Relaxed structures from a DFT study of the gas-phase ligand exchange TiBr4 + AlI3 → TiBr3I + AlBrI2

They can include metastable forms and fragments. Learned potentials proposed many of the starting structures.

A free molecule (3 Br, 1 I and 1 Ti atoms, singlet), relaxed in ωB97X-D3(BJ):
5
pbc="F F F"
Ti -0.004 0.003 0.048
Br 2.076 -0.182 1.009
Br -1.368 -1.693 0.791
Br -0.926 2.04 0.579
I 0.223 -0.168 -2.427

The products' complex (1 Al, 4 Br, 3 I and 1 Ti atoms, singlet), relaxed in ωB97X-D3(BJ):
9
pbc="F F F"
Ti -0.344 1.071 1.091
Br -1.546 3.041 0.827
Br -0.784 0.728 -1.449
Br -0.851 0.722 3.33
Br -0.128 -1.512 0.966
Al 0.211 -1.426 -1.385
I 2.033 1.726 1.043
I 2.596 -1.281 -1.898
I -1.186 -3.069 -2.526

An intermediate (1 Al, 4 Br, 3 I and 1 Ti atoms, singlet), relaxed in ωB97X-D3(BJ):
9
pbc="F F F"
Ti -0.861 -0.417 -1.29
Br -0.569 1.653 0.31
Br -2.666 0.771 -2.139
Br -1.522 -2.523 -2.029
Br 0.995 0.01 -2.54
Al 0.953 0.527 1.734
I -0.003 -1.737 0.944
I 3.246 0.78 0.926
I 0.428 0.936 4.084

An intermediate (1 Al, 4 Br, 3 I and 1 Ti atoms, singlet), relaxed in ωB97X-D3(BJ):
9
pbc="F F F"
Ti -1.175 1.091 0.122
Br -2.103 2.085 2.012
Br -1.528 2.861 -1.341
Br -2.623 -0.597 -0.367
Br 0.676 0.366 -1.598
Al 1.608 -1.258 -0.145
I 0.466 -3.403 -0.405
I 4.048 -1.159 -0.154
I 0.63 0.014 1.875
